Relaxed structures: amorphous SiO2/HfO2 with an oxide layer of 75% Mg and 25% In

Each slab has the added oxide between SiO2 below and HfO2 above. Learned potentials melted, quenched and relaxed it. DFT then relaxed only its middle, for up to 12 steps.

A slab (Hf24In2Mg6O105Si24), relaxed in r2SCAN:
161
Lattice="10.5 0 0 0 10.5 0 0 0 28" pbc="T T F"
O 7.549 8.555 5.083
O 10.416 8.448 5.219
O 9.002 6.321 5.264
O 5.518 10.246 5.427
O 6.22 2.295 5.614
Si 8.935 7.883 5.624
O 3.552 1.296 5.724
O 8.865 1.651 5.807
O 2.268 9.375 5.836
O 2.024 6.709 5.876
O 0.997 1.225 5.953
O 0.493 4.634 6.022
Si 5.123 1.172 6.104
O 8.237 4.099 6.074
Si 1.264 8.144 6.123
Si 6.49 9.203 6.162
Si 7.66 2.62 6.326
Si 9.44 5.14 6.292
Si 2.34 0.419 6.358
Si 1.809 5.321 6.743
Si 10.136 1.412 6.777
O 3.163 4.462 7.045
O 5.609 8.139 7.017
O 8.773 8.165 7.232
O 7.305 10.165 7.21
O 9.89 0.076 7.656
O 5.156 1.197 7.742
O 0.75 8.021 7.672
O 10.246 2.674 7.806
O 9.471 5.821 7.77
O 7.465 2.416 7.93
Si 8.641 9.618 7.934
O 2.434 0.303 7.968
O 1.423 5.681 8.296
O 5.323 3.706 8.443
Si 4.047 4.688 8.437
O 4.529 6.225 8.448
Si 0.167 6.698 8.468
Si 5.025 7.752 8.493
Si 6.013 2.256 8.639
O 3.753 8.69 8.909
Si 2.761 9.934 9.326
O 6.206 7.966 9.55
O 8.472 9.411 9.501
O 3.177 4.281 9.714
In 0.157 2.465 9.82
O 10.239 6.79 9.994
O 6.166 1.728 10.109
O 1.554 9.315 10.172
O 3.414 0.59 10.291
Si 2.031 5.211 10.333
Si 7.338 8.698 10.427
O 0.903 4.236 10.909
O 2.472 6.548 10.965
O 8.035 7.555 11.283
O 6.737 9.884 11.303
Si 6.405 0.942 11.488
Si 9.488 6.891 11.476
Si 3.358 0.941 11.887
In 1.921 8.367 11.997
O 7.585 1.787 12.226
O 9.214 5.467 12.176
O 4.966 0.891 12.272
O 2.627 2.313 12.267
O 10.436 7.792 12.379
O 2.826 10.188 12.804
Mg 1.362 3.646 12.938
O 5.79 3.092 13.483
O 10.007 3.384 13.528
Si 9.345 4.878 13.715
Si 7.037 2.095 13.761
O 5.09 8.433 13.783
O 2.256 7.43 13.874
O 0.262 9.967 14.045
O 6.67 0.574 14.184
Mg 0.212 7.609 14.324
O 2.377 4.307 14.543
O 7.968 5.159 14.525
O 0.068 5.668 14.451
Hf 4.912 10.269 14.469
Mg 2.025 0.252 14.647
Hf 4.219 3.385 14.617
O 3.772 1.417 14.738
O 4.981 5.366 14.748
Hf 4.039 7.148 14.814
O 7.922 2.574 14.999
Mg 9.902 2.368 15.229
O 8.761 8.702 15.25
Si 9.82 9.919 15.33
O 3.231 9.331 15.639
O 1.321 1.709 15.814
O 9.113 0.664 16.097
Hf 6.7 5.282 16.09
Hf 1.323 5.185 16.158
O 5.389 3.276 16.266
O 5.664 7.253 16.326
O 5.867 10.188 16.392
O 10.394 3.804 16.486
O 0.456 7.098 16.459
O 0.523 9.767 16.502
O 2.969 6.599 16.622
Hf 7.22 8.543 16.722
Mg 7.241 1.957 16.861
O 8.04 6.677 16.916
Hf 2.036 8.415 17.049
Si 1.988 2.075 17.227
O 7.703 3.909 17.211
O 2.638 3.621 17.253
O 3.364 1.316 17.709
O 8.736 8.949 18.05
Hf 9.894 0.104 18.117
Hf 4.592 3.362 18.1
Hf 4.768 10.341 18.119
Hf 9.431 3.691 18.231
O 5.422 5.168 18.22
Hf 9.717 6.992 18.15
Mg 4.715 7.082 18.186
O 8.729 1.729 18.328
O 3.516 8.785 18.317
O 0.901 1.749 18.437
O 0.647 5.354 18.422
O 5.859 1.744 18.5
O 6.129 8.782 18.553
O 0.744 8.666 18.656
O 8.667 5.398 18.914
O 4.857 0.01 20.218
O 10.108 0.009 20.209
O 4.852 3.513 20.22
O 10.105 3.517 20.21
O 4.854 7.01 20.219
O 10.105 7.009 20.209
O 2.135 0.006 20.408
O 7.382 0.008 20.41
O 2.132 3.505 20.411
O 7.379 3.509 20.415
O 2.132 7.005 20.414
O 7.381 7.008 20.415
Hf 1.022 1.754 20.694
Hf 6.269 1.758 20.703
Hf 1.019 5.255 20.697
Hf 6.267 5.259 20.705
Hf 1.022 8.754 20.694
Hf 6.27 8.759 20.703
Hf 3.605 0.004 21.801
Hf 8.858 0.007 21.795
Hf 3.603 3.504 21.804
Hf 8.857 3.508 21.797
Hf 3.604 7.004 21.804
Hf 8.858 7.006 21.798
O 2.458 1.753 22.225
O 4.9 1.758 22.175
O 7.713 1.757 22.225
O 10.152 1.76 22.163
O 2.457 5.253 22.227
O 4.898 5.259 22.178
O 7.71 5.258 22.228
O 10.151 5.261 22.171
O 2.458 8.756 22.225
O 4.9 8.757 22.175
O 7.712 8.759 22.226
O 10.152 8.757 22.166

A slab (Hf24In2Mg6O105Si24), relaxed in r2SCAN:
161
Lattice="10.5 0 0 0 10.5 0 0 0 28" pbc="T T F"
O 5.884 4.93 5.037
O 6.747 2.186 5.124
O 7.482 9.965 5.19
O 4.007 6.961 5.322
O 6.456 7.503 5.335
O 4.28 2.982 5.487
O 2.08 8.963 5.53
O 2.395 1.121 5.606
Si 5.82 3.424 5.693
O 1.711 3.65 5.69
O 1.597 6.34 5.659
Si 5.43 6.338 5.765
Si 7.099 0.85 5.99
Si 2.645 7.499 6.011
O 8.898 7.745 6.048
Si 7.484 8.54 6.002
Si 2.865 2.581 6.127
O 9.919 5.189 6.109
Si 1.023 4.974 6.301
Si 1.762 10.338 6.361
O 0.201 0.15 6.69
O 5.765 0.5 6.89
Si 9.241 6.435 6.939
O 8.332 1.097 7.01
O 6.34 3.605 7.234
O 5.428 6.012 7.38
O 7.07 8.876 7.55
O 7.943 5.783 7.63
O 2.886 7.628 7.616
O 3.097 2.569 7.726
Si 9.657 0.679 7.82
O 2.472 10.2 7.804
O 1.308 4.886 7.903
Si 6.574 5.019 8.017
O 10.321 6.966 8.06
Si 6.027 9.979 8.14
Si 3.154 8.936 8.538
O 10.076 2.051 8.615
O 4.735 9.194 8.668
Si 0.592 5.861 8.967
O 9.38 10.028 8.977
Si 3.214 2.593 9.313
O 6.472 0.31 9.475
O 6.682 4.862 9.585
O 3.992 1.244 9.753
O 9.973 5.067 9.812
O 4.037 3.858 9.912
O 1.753 2.7 9.99
Si 0.302 2.047 10.081
O 1.574 6.46 10.084
O 2.635 8.793 10.066
Si 5.397 0.935 10.535
Si 9.782 9.897 10.573
O 0.394 0.572 10.711
Si 1.595 7.869 10.878
O 0.098 8.504 10.914
Si 6.871 5.658 10.986
O 5.913 2.41 11.061
O 9.896 2.876 11.142
O 7.147 7.197 11.058
Si 4.848 3.659 11.322
Si 9.729 4.463 11.265
O 8.195 4.872 11.719
O 8.6 10.092 11.685
O 5.039 0.007 11.812
O 5.548 5.065 11.76
O 2.221 7.568 12.37
O 3.883 3.141 12.506
O 0.041 5.072 12.565
Mg 7.289 8.436 12.559
O 2.582 0.091 12.672
Mg 3.902 9.02 12.86
Hf 4.244 1.324 13.393
O 5.464 7.937 13.351
Hf 8.566 0.832 13.494
O 8.414 2.909 13.572
O 0.019 0.629 13.716
O 6.417 1.233 13.681
In 1.655 6.098 13.685
Si 1.559 0.224 13.925
Hf 8.681 5.056 13.856
O 7.876 6.899 13.908
O 6.542 4.748 14.235
O 7.921 9.515 14.275
Hf 5.806 6.551 14.623
O 1.554 9.179 14.605
O 4.386 10.185 14.674
O 2.374 1.337 14.808
O 3.644 6.039 14.801
Hf 6.718 2.867 14.936
O 10.284 6.196 14.906
O 4.735 2.321 15.182
Mg 6.316 10.247 15.22
Mg 8.925 8.078 15.269
O 8.021 1.357 15.709
O 8.638 4.298 15.722
O 1.605 4.417 16.123
Si 1.38 8.907 16.201
Hf 3.764 0.927 16.384
O 6.712 7.143 16.354
O 1.971 7.453 16.639
O 10.322 8.941 16.631
Hf 10.172 4.986 16.657
Hf 2.961 5.723 16.719
O 6.62 3.211 16.941
O 5.429 0.067 17.007
O 2.081 10.183 16.973
Hf 8.366 2.087 17.547
O 10.067 3.217 17.672
O 4.535 5.178 17.679
O 3.727 2.505 17.813
O 9.296 6.428 17.799
O 9.143 0.453 18.195
Hf 7.319 6.791 18.202
In 1.686 3.235 18.251
Hf 5.447 3.519 18.473
Hf 0.468 10.3 18.508
O 1.599 5.292 18.581
Mg 0.508 6.972 18.72
Mg 6.23 10.333 18.72
O 1.523 1.412 19.021
O 6.836 1.759 18.972
O 6.872 5.023 18.995
O 7.024 8.553 18.966
O 1.327 8.623 19.066
O 5.551 3.339 20.648
O 0.303 6.838 20.643
O 5.554 6.84 20.641
O 5.556 10.35 20.646
O 0.304 10.352 20.643
O 0.3 3.34 20.654
O 2.825 3.339 20.848
O 2.825 6.836 20.832
O 8.076 6.844 20.839
O 2.829 10.343 20.834
O 8.079 10.346 20.842
O 8.076 3.343 20.851
Hf 1.709 1.59 21.133
Hf 6.961 1.594 21.136
Hf 1.708 5.087 21.133
Hf 6.961 5.092 21.13
Hf 1.713 8.59 21.121
Hf 6.963 8.594 21.129
Hf 4.296 3.337 22.23
Hf 9.545 3.342 22.237
Hf 4.294 6.837 22.22
Hf 9.545 6.843 22.226
Hf 4.295 10.339 22.225
Hf 9.548 10.344 22.228
O 0.337 1.589 22.607
O 5.585 1.591 22.605
O 0.335 5.094 22.604
O 5.584 5.091 22.597
O 0.337 8.594 22.588
O 3.146 8.588 22.646
O 5.584 8.591 22.592
O 3.145 1.585 22.659
O 8.397 1.592 22.664
O 3.146 5.093 22.656
O 8.395 5.098 22.658
O 8.398 8.593 22.657

A slab (Hf24In2Mg6O105Si24), relaxed in r2SCAN:
161
Lattice="10.5 0 0 0 10.5 0 0 0 28" pbc="T T F"
O 0.84 8.941 5.233
O 9.098 7.178 5.475
O 3.725 9.862 5.496
O 5.346 7.885 5.552
O 8.989 4.465 5.737
O 6.382 10.398 5.687
O 1.665 0.791 5.8
O 8.192 1.866 5.892
O 4.191 5.452 5.928
Si 2.143 9.735 5.937
O 2.261 3.598 5.964
O 6.791 5.821 5.953
Si 9.937 8.491 6.012
Si 5.168 9.394 6.12
O 8.937 9.77 6.101
Si 8.383 5.905 6.222
Si 7.77 0.373 6.401
Si 5.375 6.476 6.35
Si 1.586 2.216 6.562
Si 9.028 3.075 6.589
O 0.037 2.566 6.768
Si 2.922 4.879 6.756
O 1.899 6.135 6.995
O 2.336 8.826 7.298
O 10.449 7.977 7.466
O 5.347 9.317 7.748
O 8.534 5.994 7.847
Si 1.474 7.513 7.775
O 2.355 1.893 7.948
O 5.153 6.781 7.947
O 7.542 0.557 7.996
O 8.458 3.424 8.087
O 3.437 4.273 8.187
Si 5.214 8.133 8.863
Si 2.932 2.97 9.002
Si 8.52 4.809 8.957
O 1.543 7.159 9.336
Si 8.21 1.178 9.367
O 9.662 1.951 9.667
O 1.503 3.4 9.683
O 7.085 5.043 9.703
O 6.588 7.676 9.81
O 9.756 4.651 9.933
O 6.991 2.065 10.018
O 4.15 8.39 10.03
O 3.865 2.486 10.215
Si 0.028 3.232 10.258
O 8.419 10.328 10.253
Si 6.564 6.249 10.65
O 1.477 9.361 10.713
Si 1.368 7.746 10.836
O 5.092 6.281 11.329
Si 4.173 7.65 11.538
Si 6.617 2.106 11.583
O 2.631 7.167 11.74
O 0.075 7.367 11.69
Si 8.726 -0.001 11.835
Si 3.67 1.987 11.787
O 0.133 3.215 11.839
O 2.451 0.935 11.857
O 5.226 1.274 11.953
O 7.627 5.954 11.963
O 10.278 0.267 12.109
Si 1.339 10.265 12.065
O 6.505 3.595 12.18
O 7.808 1.281 12.321
Mg 8.835 7.461 12.458
O 7.979 9.265 12.587
O 4.683 8.627 12.704
O 3.502 3.096 12.91
Mg 5.923 10.089 13.045
Si 7.464 4.58 13.052
Si 10.399 3.775 13.342
O 1.583 9.366 13.365
O 8.712 3.509 13.513
O 10.398 5.341 13.682
Mg 0.772 7.14 13.701
O 0.839 2.865 14.26
O 9.268 7.612 14.336
O 7.054 5.202 14.422
O 6.771 0.346 14.646
O 3.812 0.743 14.75
Hf 2.855 2.912 14.87
In 3.048 9.192 14.865
In 8.496 9.417 14.947
O 9.673 0.591 14.96
Mg 8.384 2.045 15.041
Mg 8.787 5.946 15.242
O 1.849 7.475 15.279
O 2.312 4.515 15.82
O 4.662 2.862 15.945
Hf 5.385 0.879 16.045
O 4.692 9.162 16.253
O 9.772 2.601 16.542
Hf 0.366 0.662 16.613
O 7.097 2.392 16.573
O 1.924 2.112 16.655
O 10.299 5.866 16.665
O 7.362 9.097 16.674
O 9.973 9.235 16.669
O 1.959 9.7 16.698
O 4.887 5.975 16.831
O 7.5 5.958 16.806
Hf 0.729 4.015 17.019
Hf 5.913 4.247 17.023
Hf 0.791 7.738 17
Hf 5.93 7.656 17.192
O 4.482 0.757 17.88
O 9.767 0.686 18.254
Hf 3.235 2.375 18.341
Hf 8.439 2.366 18.255
Hf 8.571 9.388 18.318
Hf 3.341 9.506 18.262
O 4.549 3.919 18.407
Hf 8.767 5.89 18.376
O 9.725 4.11 18.527
Mg 3.669 5.972 18.493
O 9.79 7.628 18.535
O 2.071 7.66 18.52
O 1.908 4.012 18.649
O 4.612 7.937 18.602
O 7.187 4.108 18.677
O 2.092 0.64 18.846
O 7.331 0.614 18.762
O 7.249 7.648 18.789
O 3.138 2.38 20.409
O 8.387 2.391 20.401
O 3.14 5.886 20.408
O 8.39 5.877 20.401
O 3.136 9.382 20.409
O 8.384 9.379 20.4
O 0.613 2.385 20.595
O 5.86 2.385 20.596
O 0.615 5.885 20.6
O 5.863 5.883 20.594
O 0.61 9.384 20.595
O 5.859 9.384 20.596
Hf 1.73 0.634 20.891
Hf 6.976 0.634 20.884
Hf 1.732 4.134 20.891
Hf 6.983 4.134 20.886
Hf 1.731 7.635 20.893
Hf 6.979 7.634 20.883
Hf 4.398 2.382 21.991
Hf 9.645 2.383 21.985
Hf 4.4 5.882 21.989
Hf 9.645 5.881 21.987
Hf 4.394 9.382 21.992
Hf 9.643 9.382 21.984
O 8.353 0.635 22.349
O 0.293 0.633 22.413
O 3.103 0.632 22.363
O 5.546 0.634 22.416
O 0.297 4.132 22.415
O 3.109 4.135 22.361
O 5.551 4.133 22.414
O 8.356 4.136 22.362
O 0.295 7.635 22.416
O 3.106 7.635 22.365
O 5.549 7.632 22.413
O 8.354 7.631 22.353

A slab (Hf24In2Mg6O105Si24), relaxed in r2SCAN:
161
Lattice="10.5 0 0 0 10.5 0 0 0 28" pbc="T T F"
O 9.739 0.756 5.016
O 1.187 9.284 5.146
O 9.006 8.667 5.344
O 8.738 3.546 5.443
O 8.251 6.157 5.428
Si 10.173 9.781 5.603
O 3.973 8.956 5.745
O 2.245 6.961 5.803
O 6.047 0.08 5.861
Si 9.345 2.083 5.927
O 5.645 2.652 5.953
O 3.972 4.904 5.952
O 6.487 8.022 6.014
Si 2.411 8.58 6.018
Si 8.047 7.609 6.141
Si 8.325 4.835 6.365
Si 5.438 9.182 6.421
O 3.032 2.526 6.471
O 0.265 2.458 6.593
Si 4.377 3.445 6.585
Si 6.451 1.424 6.665
Si 2.793 5.747 6.732
O 8.058 1.578 6.787
Si 1.647 2.975 7.226
O 1.712 4.614 7.203
O 6.914 4.845 7.212
O 10.213 9.863 7.224
O 9.506 5.06 7.478
O 2.159 9.079 7.554
O 8.411 7.379 7.75
O 3.34 6.514 8.044
O 4.755 3.789 8.145
O 0.404 7.352 8.147
O 5.422 9.258 8.064
O 5.941 1.275 8.198
Si 0.667 8.96 8.168
Si 9.608 6.411 8.376
Si 6.05 4.673 8.593
O 1.731 2.239 8.655
Si 5.672 10.451 9.145
O 5.425 5.985 9.394
Si 3.89 6.581 9.548
O 0.474 9.463 9.622
O 6.949 3.838 9.673
O 0.074 3.802 9.784
O 9.42 6.115 9.948
O 4.266 0.075 9.994
Si 1.193 2.676 10.099
O 6.899 10.093 10.183
O 2.792 5.677 10.305
O 3.8 8.027 10.355
O 0.504 1.424 10.786
Si 9.912 4.846 10.817
Si 0.45 10.341 10.944
Si 3.532 9.517 11.009
O 7.944 1.713 11.104
Si 7.414 3.24 11.121
O 2.274 3.293 11.134
Si 7.899 0.118 11.427
O 1.974 9.921 11.479
O 9.454 10.057 11.494
O 8.697 4.144 11.585
Si 2.3 4.861 11.598
O 0.639 5.224 11.866
O 6.224 3.353 12.187
O 4.194 9.718 12.479
O 3.274 5.215 12.786
O 7.307 10.108 12.833
Mg 5.835 8.937 13.206
In 2.978 0.74 13.586
O 4.148 2.469 13.606
O 8.647 6.018 13.586
Si 5.723 2.915 13.701
O 5.663 7.091 13.704
O 1.059 1.15 13.922
Mg 3.683 6.788 13.85
O 1.33 6.961 13.922
Hf 10.482 5.409 14.136
O 1.347 3.849 14.281
O 6.691 1.914 14.417
Mg 3.297 4.097 14.404
O 5.641 4.347 14.51
Hf 6.969 5.882 14.544
O 3.324 8.411 14.924
In 7.473 0.202 15.123
O 5.712 9.578 15.052
Hf 0.354 2.373 15.326
O 9.511 3.974 15.345
O 3.419 0.409 15.612
O 9.301 1.021 15.609
O 3.043 5.743 15.605
Si 4.247 9.524 15.689
Hf 1.667 7.396 15.804
O 10.475 6.291 15.967
O 7.385 6.045 16.461
O 8.124 9.508 16.842
O 0.956 1.281 17.006
O 0.875 9.015 17.014
O 4.366 3.584 17.165
O 0.985 3.909 17.172
Hf 9.371 4.987 17.264
O 4.11 9.187 17.251
Hf 9.804 10.426 17.312
O 7.775 3.709 17.356
Mg 6.081 4.828 17.52
Hf 2.952 4.985 17.525
Mg 2.473 10.438 17.556
O 1.985 6.751 17.84
O 4.608 6.139 18.103
O 9.513 6.719 18.426
O 6.129 1.352 18.513
O 9.5 1.422 18.643
Mg 7.947 8.234 18.593
Hf 0.911 2.582 18.724
O 2.738 1.432 18.794
Hf 4.498 2.413 18.822
Hf 7.737 2.472 18.848
Hf 0.628 7.86 18.85
Hf 4.369 7.973 18.819
O 9.692 3.935 19.158
O 6.107 8.739 19.205
O 9.683 9.278 19.154
O 6.063 3.848 19.317
O 2.572 3.966 19.271
O 2.524 8.983 19.279
O 0.822 2.68 20.898
O 4.347 2.68 20.9
O 7.835 2.678 20.904
O 0.837 7.93 20.896
O 4.357 7.932 20.893
O 7.847 7.929 20.898
O 0.839 5.206 21.096
O 4.345 5.207 21.097
O 7.841 5.208 21.102
O 0.838 10.458 21.089
O 4.342 10.459 21.087
O 7.841 10.459 21.096
Hf 2.589 4.099 21.381
Hf 6.092 4.094 21.39
Hf 9.586 4.093 21.387
Hf 2.591 9.349 21.373
Hf 6.093 9.345 21.377
Hf 9.588 9.344 21.38
Hf 0.834 1.431 22.481
Hf 4.339 1.43 22.482
Hf 7.837 1.431 22.489
Hf 0.843 6.683 22.482
Hf 4.348 6.685 22.481
Hf 7.845 6.685 22.488
O 2.581 2.73 22.848
O 2.598 7.983 22.845
O 2.588 0.29 22.899
O 6.084 0.285 22.904
O 9.589 0.285 22.907
O 6.086 2.728 22.866
O 9.58 2.728 22.864
O 2.594 5.543 22.905
O 6.092 5.539 22.913
O 9.596 5.537 22.911
O 6.098 7.981 22.857
O 9.593 7.98 22.859

A slab (Hf24In2Mg6O105Si24), relaxed in r2SCAN:
161
Lattice="10.5 0 0 0 10.5 0 0 0 28" pbc="T T F"
O 8.508 2.124 5.328
O 8 7.351 5.338
O 0.157 7.94 5.295
O 2.84 7.321 5.378
O 0.565 1.267 5.482
O 5.411 6.386 5.543
O 2.162 9.77 5.492
O 5.884 2.443 5.567
O 3.276 1.653 5.698
O 7.429 4.682 5.696
O 9.048 9.944 5.693
Si 1.643 8.293 5.875
Si 9.2 8.319 5.944
Si 9.534 1 5.96
Si 7.337 3.072 6.001
Si 6.974 6.236 6.014
Si 1.981 0.748 6.107
Si 3.934 6.487 6.237
Si 4.66 1.943 6.517
O 3.195 5.057 6.462
O 4.979 0.571 7.333
O 9.196 7.953 7.547
O 1.437 8.235 7.472
O 9.583 1.3 7.564
O 7.467 2.858 7.609
O 4.41 3.12 7.606
O 7.012 6.582 7.615
Si 3.121 4.091 7.75
O 4.149 7.168 7.679
O 1.915 0.639 7.753
O 1.792 3.168 7.882
O 7.395 0.229 8.179
Si 8.22 1.629 8.367
Si 5.835 0.018 8.586
Si 8.152 7.243 8.576
Si 1.863 1.843 8.844
O 5.415 9.024 9.012
O 3.196 4.967 9.071
Si 4.447 7.721 9.146
Si 1.523 8.04 9.05
O 8.969 6.055 9.356
O 0.963 6.562 9.417
O 3.178 1.93 9.717
O 3.014 8.228 9.658
O 5.589 1.144 9.801
O 7.764 8.256 9.781
O 0.678 1.659 9.915
O 8.277 2.002 9.933
O 0.715 9.18 9.856
O 0.241 4.079 10.125
Si 10.33 5.637 10.124
O 4.949 6.511 10.146
Si 3.973 5.197 10.452
Si 4.518 2.132 10.559
O 4.764 3.775 10.737
Si 0.528 2.785 11.082
O 8.173 4.378 11.221
Si 8.213 2.818 11.332
Si 8.019 8.674 11.318
O 2.829 5.66 11.509
Si 0.663 9.192 11.479
O 9.565 9.085 11.725
O 10.497 5.959 11.758
O 4.258 1.504 12.023
O 9.702 2.385 12.014
O 7.174 9.846 12.03
O 1.735 2.846 12.12
O 1.523 7.96 12.096
O 1.294 10.483 12.203
Si 1.563 6.349 12.299
O 7.801 7.482 12.427
O 7.141 2.329 12.485
Mg 8.276 5.639 12.602
Hf 2.469 1.214 13.148
Mg 5.66 0.812 13.21
O 1.717 5.932 13.81
Mg 9.766 1.565 13.937
O 7.114 4.733 13.926
Si 7.016 3.087 14.039
Hf 7.914 9.069 13.953
O 3.771 0.161 14.249
O 9.507 10.152 14.412
O 5.641 2.419 14.513
O 6.332 10.019 14.529
O 1.15 1.473 14.697
O 8.313 2.504 14.818
O 4.434 7.662 15.119
O 7.762 7.529 15.225
In 6.026 6.031 15.298
O 4.338 4.86 15.36
Hf 2.817 6.153 15.456
Hf 4.676 9.549 15.695
In 0.726 9.964 15.696
O 1.438 7.888 15.868
Mg 4.809 2.941 16.29
O 1.939 4.677 16.466
Mg 1.109 2.796 16.622
O 6.515 3.865 16.849
O 2.846 9.807 16.812
Mg 8.184 2.803 16.854
O 9.87 3.733 16.901
O 9.669 9.066 17.039
O 6.306 9.251 17.001
O 4.946 1.006 17.229
O 6.183 6.647 17.283
Hf 7.879 7.947 17.285
O 0.652 0.951 17.385
O 2.958 2.548 17.588
O 3.287 6.632 17.584
Hf 1.797 7.919 17.814
O 8.102 1.141 17.958
Hf 3.047 0.622 18.306
Hf 2.728 4.75 18.344
O 8.426 6.341 18.252
Hf 6.326 0.11 18.442
Hf 9.882 4.937 18.448
Hf 6.495 5.06 18.433
O 0.82 6.392 18.445
Hf 9.731 0.009 18.464
O 4.633 4.291 18.934
O 1.062 3.852 19.049
O 8.109 3.93 19.023
O 7.984 9.253 18.977
O 1.151 9.464 18.998
O 4.498 9.783 19.033
O 2.823 0.079 20.619
O 6.321 0.086 20.616
O 9.818 0.082 20.616
O 2.822 5.331 20.62
O 6.32 5.337 20.618
O 9.821 5.332 20.615
O 2.82 2.802 20.812
O 6.32 2.809 20.81
O 9.821 2.805 20.812
O 2.82 8.052 20.813
O 6.32 8.059 20.817
O 9.821 8.055 20.807
Hf 1.072 3.919 21.101
Hf 4.57 3.922 21.101
Hf 8.071 3.923 21.099
Hf 1.071 9.168 21.099
Hf 4.569 9.171 21.103
Hf 8.071 9.173 21.099
Hf 2.82 1.333 22.203
Hf 6.32 1.336 22.2
Hf 9.819 1.334 22.201
Hf 2.82 6.582 22.205
Hf 6.32 6.586 22.204
Hf 9.82 6.585 22.199
O 1.069 0.038 22.57
O 4.571 0.04 22.576
O 8.07 0.041 22.574
O 1.07 2.48 22.631
O 4.569 2.482 22.627
O 8.069 2.483 22.625
O 1.07 5.289 22.573
O 4.571 5.29 22.576
O 8.071 5.291 22.573
O 1.067 7.731 22.628
O 4.568 7.732 22.631
O 8.073 7.733 22.626

A slab (Hf24In2Mg6O105Si24), relaxed in r2SCAN:
161
Lattice="10.5 0 0 0 10.5 0 0 0 29" pbc="T T F"
O 2.934 7.616 5.383
O 2.021 5.082 5.537
O 2.283 10.496 5.752
O 10.009 3.853 5.902
O 4.697 5.555 5.941
Si 3.159 6.142 6.067
O 1.854 2.555 6.157
O 7.084 4.106 6.158
Si 1.091 3.98 6.335
Si 2.674 8.983 6.265
O 6.705 0.15 6.516
Si 2.622 1.268 6.735
O 4.266 1.364 6.723
Si 8.585 3.684 6.749
O 9.384 10.019 6.712
Si 6.032 5.204 6.832
O 4.204 9.258 6.843
Si 5.177 0.056 7.122
O 8.49 2.088 7.092
O 6.965 6.523 7.085
O 1.292 8.655 7.097
Si 8.154 0.487 7.243
O 9.471 7.399 7.315
Si 10.236 8.835 7.508
O 2.877 6.383 7.654
O 1.141 4.42 7.902
O 8.774 4.814 7.929
Si 8.352 6.4 7.948
O 2.164 1.002 8.295
O 5.543 4.683 8.305
Si 2.068 5.465 8.718
O 5.476 10.496 8.685
O 8.065 0.122 8.821
O 10.206 9.215 9.089
Si 3.842 0.892 9.213
O 4.394 2.407 9.351
Si 4.663 4.021 9.506
O 8.011 6.768 9.488
O 3.153 4.646 9.572
O 1.234 6.423 9.701
Si 9.084 10.024 9.935
O 0.495 3.088 10.51
O 3.336 0.229 10.552
O 9.81 0.662 10.852
O 5.318 4.319 10.915
O 8.392 8.935 10.925
Si 8.342 7.3 10.969
Si 9.834 2.217 11.307
O 8.305 2.74 11.293
Si 0.847 6.5 11.262
O 9.771 6.675 11.443
O 1.408 7.99 11.79
Si 1.3 3.511 11.911
In 3.199 9.295 11.909
O 6.437 0.836 12.012
O 1.35 5.133 11.994
O 7.383 6.85 12.185
O 5.11 8.977 12.404
Si 7.31 2.157 12.494
O 2.602 2.748 12.476
Mg 4.446 3.358 12.461
Mg 6.239 5.251 12.454
O 0.135 2.609 12.761
O 6.344 3.288 13.045
Si 5.948 10.184 13.081
O 1.786 9.882 13.35
O 4.422 5.08 13.373
Si 0.798 8.563 13.387
O 8.35 1.589 13.568
O 9.782 9.068 13.667
Mg 8.053 7.865 13.832
Mg 1.682 1.378 13.888
O 7.187 9.619 13.974
O 4.931 0.519 14.068
O 1.187 7.181 14.065
O 8.654 4.476 14.751
O 6.307 5.904 14.815
Hf 8.832 0.212 14.881
Si 4.735 5.279 14.918
O 0.101 1.263 15.142
O 0.9 4.528 15.441
O 2.785 0.885 15.482
Si 4.301 0.31 15.562
Si 7.768 5.564 15.564
O 8.495 7.025 15.587
Hf 9.973 3.233 15.691
O 3.492 5.991 15.702
Hf 1.351 6.444 15.926
O 4.913 4.036 15.972
O 4.312 9.288 16.093
O 8.134 1.866 16.2
O 0.657 8.457 16.23
Mg 1.426 10.282 16.455
O 5.121 1.293 16.623
O 8.573 9.842 16.683
Hf 6.455 2.944 16.97
O 7.513 4.756 16.963
Hf 9.475 8.116 17.418
O 10.459 6.241 17.49
O 2.447 3.239 17.749
O 10.03 3.234 17.704
Hf 3.775 4.949 17.727
O 2.449 6.791 17.697
O 0.186 0.346 17.815
Hf 3.953 8.418 17.932
O 5.036 6.553 18.018
O 2.672 10.075 18.12
Hf 8.791 1.056 18.151
In 3.671 1.543 18.204
Mg 8.994 5.077 18.41
O 8.055 7.099 18.421
O 5.154 3.663 18.509
O 7.249 2.321 18.632
O 5.605 8.998 18.91
O 0.255 8.402 19.116
Hf 1.072 3.278 19.313
Hf 1.33 6.667 19.446
O 8.037 10.288 19.442
Hf 6.351 7.103 19.482
O 2.709 4.979 19.552
Hf 0.923 10.337 19.601
O 2.201 1.548 19.785
O 3.146 8.014 19.798
O 4.91 1.27 19.855
O 10.105 1.592 19.872
O 7.943 4.463 19.942
O 0.064 5.011 19.852
Hf 6.263 3.469 20.407
O 5.383 5.543 20.625
Hf 6.265 10.386 20.583
O 7.767 6.839 21.031
O 7.113 1.841 21.243
O 5.73 8.203 21.27
O 2.203 10.011 21.269
O 1.838 3.367 21.394
O 2.057 6.627 21.409
O 10.213 9.986 21.393
Hf 3.414 1.375 21.531
Hf 9.053 5.055 21.649
O 10.099 6.845 21.647
Hf 9.02 1.232 21.683
O 4.462 3.193 21.684
Hf 3.357 4.988 21.709
Hf 3.645 8.412 21.718
O 9.708 3.151 21.888
O 4.641 10.335 21.956
Hf 8.716 8.354 22.054
O 7.713 10.148 22.052
O 7.144 4.567 22.428
Hf 6.27 6.431 22.507
O 4.275 6.578 22.769
Hf 1.021 10.085 22.982
Hf 0.845 3.2 23.088
Hf 0.96 6.738 23.108
O 2.233 1.416 23.194
O 2.314 8.463 23.348
O 10.229 1.234 23.376
O 2.226 4.842 23.417
O 10.249 5.025 23.429
O 7.546 7.558 23.459
O 10.287 8.495 23.532
